Relaxed structures: R-3c IrF3(10-11) on Fm-3m SrTe(100)

2 cells of IrF3(10-11) on 2 of SrTe(100), with [1-210] along [011]; the film is strained by −0.5% and −3.4% in the plane and +2.9% along its normal. The learned potential PET-MAD placed the film on the substrate, for up to three pairs of terminations. DFT then relaxed up to 6 Å on each side of the interface, with the rest of the substrate held and the rest of the film rigid, and the same atoms of each slab alone.

The interface (54 F, 18 Ir, 12 Sr and 12 Te atoms), relaxed in r2SCAN+rVV10:
96
Lattice="4.723 0 0 0 9.446 0 0 0 51.84" pbc="T T F"
Te 0.004 0.004 6.704
Te 0.004 4.727 6.704
Sr 2.368 2.364 6.83
Sr 2.368 7.087 6.83
Sr 0.007 0.005 10.046
Sr 0.007 4.728 10.046
Te 2.365 2.365 10.089
Te 2.365 7.089 10.089
Te 0 0 13.396
Sr 2.361 2.361 13.396
Te 0 4.723 13.396
Sr 2.361 7.085 13.396
Sr 0 0 16.735
Te 2.361 2.361 16.735
Sr 0 4.723 16.735
Te 2.361 7.085 16.735
Te 0.008 0.081 20.04
Sr 2.37 2.357 20.043
Sr 2.365 7.185 20.03
Te 0.003 4.735 20.169
Te 2.367 7.538 23.208
Sr 4.702 5.325 23.507
Te 2.377 2.664 23.62
Ir 4.408 2.619 25.086
Sr 0.37 8.387 25.646
F 4.001 6.141 25.707
F 1.207 1.351 25.95
F 0.724 4.058 26.372
F 2.887 8.94 26.455
F 3.648 2.125 27.033
F 1.415 6.655 26.992
Ir 4.628 5.508 27.504
Ir 2.191 0.942 27.628
F 2.938 4.477 27.954
F 0.593 9.2 27.994
F 3.791 7.043 28.547
F 1.306 2.372 28.702
F 0.568 4.941 29.317
F 2.991 0.282 29.356
Ir 2.197 3.848 29.708
Ir 4.557 8.517 29.712
F 3.825 2.728 30.045
F 1.469 7.413 30.029
F 3.074 5.325 30.737
F 0.676 0.555 30.76
F 1.463 3.184 31.467
F 3.824 7.907 31.467
Ir 4.562 2.065 31.789
Ir 2.201 6.788 31.789
F 2.93 0.961 32.111
F 0.568 5.684 32.111
F 3.718 3.56 32.824
F 1.356 8.283 32.824
F 0.571 1.439 33.546
F 2.933 6.162 33.546
Ir 2.201 0.329 33.869
Ir 4.562 5.052 33.869
F 1.473 3.947 34.192
F 3.835 8.67 34.192
F 3.045 1.826 34.903
F 0.684 6.549 34.903
F 3.824 4.434 35.627
F 1.463 9.158 35.627
Ir 2.201 3.316 35.949
Ir 4.562 8.039 35.949
F 0.568 2.212 36.272
F 2.93 6.935 36.272
F 3.718 0.088 36.984
F 1.356 4.811 36.984
F 2.933 2.69 37.706
F 0.571 7.413 37.706
Ir 4.562 1.58 38.029
Ir 2.201 6.303 38.029
F 1.473 0.475 38.352
F 3.835 5.198 38.352
F 0.711 3.047 39.064
F 3.043 7.79 39.064
F 3.872 0.929 39.785
F 1.417 5.657 39.762
Ir 4.529 4.521 40.082
Ir 2.239 9.288 40.156
F 2.948 3.363 40.496
F 0.629 8.164 40.571
F 3.633 5.992 41.061
F 1.504 1.334 41.267
F 0.457 3.894 41.825
F 3.032 8.612 41.878
Ir 4.557 7.372 42.233
Ir 2.195 3.053 42.344
F 1.382 6.145 42.629
F 3.671 2.04 42.897
F 0.611 8.668 43.371
Ir 2.496 4.881 43.834
F 3.642 6.503 43.8
F 1.406 3.17 44.154
F 3.685 4.156 45.079

The strained slab of R-3c IrF3(10-11) alone (54 F and 18 Ir atoms), relaxed in r2SCAN+rVV10:
72
Lattice="4.723 0 0 0 9.446 0 0 0 33.6" pbc="T T F"
F 1.353 4.262 6.701
F 3.828 5.224 7.576
Ir 0.177 3.55 7.938
F 1.359 1.957 7.983
F 3.04 9.192 8.421
F 1.377 6.433 8.861
F 3.778 2.313 9.112
Ir 4.626 5.415 9.397
Ir 2.262 1.071 9.528
F 2.89 4.612 9.936
F 0.719 9.305 9.872
F 3.909 7.11 10.453
F 1.321 2.47 10.672
F 3.046 0.264 11.188
F 0.674 5.136 11.248
Ir 4.661 8.59 11.578
Ir 2.223 3.943 11.659
F 1.583 7.519 11.945
F 3.833 2.788 11.975
F 0.742 0.643 12.655
F 3.144 5.397 12.67
F 1.529 3.259 13.38
F 3.89 7.982 13.38
Ir 4.628 2.14 13.702
Ir 2.267 6.863 13.702
F 2.996 1.036 14.024
F 0.634 5.759 14.024
F 3.784 3.636 14.737
F 1.422 8.358 14.737
F 0.637 1.514 15.459
F 2.999 6.237 15.459
Ir 2.267 0.404 15.782
Ir 4.628 5.127 15.782
F 1.539 4.022 16.105
F 3.901 8.745 16.105
F 3.111 1.901 16.816
F 0.75 6.624 16.816
F 3.89 4.51 17.54
F 1.529 9.233 17.54
Ir 2.267 3.391 17.862
Ir 4.628 8.114 17.862
F 0.634 2.287 18.185
F 2.996 7.01 18.185
F 3.784 0.163 18.897
F 1.422 4.886 18.897
F 2.999 2.765 19.619
F 0.637 7.488 19.619
Ir 4.628 1.655 19.942
Ir 2.267 6.378 19.942
F 1.539 0.55 20.265
F 3.901 5.273 20.265
F 0.777 3.122 20.977
F 3.109 7.865 20.977
F 3.938 1.004 21.699
F 1.483 5.732 21.675
Ir 4.595 4.596 21.995
Ir 2.305 9.363 22.069
F 3.014 3.438 22.409
F 0.695 8.239 22.484
F 3.699 6.068 22.974
F 1.57 1.409 23.18
F 0.523 3.969 23.738
F 3.098 8.687 23.791
Ir 4.623 7.447 24.146
Ir 2.261 3.128 24.257
F 1.448 6.22 24.542
F 3.737 2.115 24.81
F 0.677 8.743 25.285
Ir 2.562 4.957 25.747
F 3.708 6.578 25.713
F 1.472 3.245 26.067
F 3.751 4.231 26.992
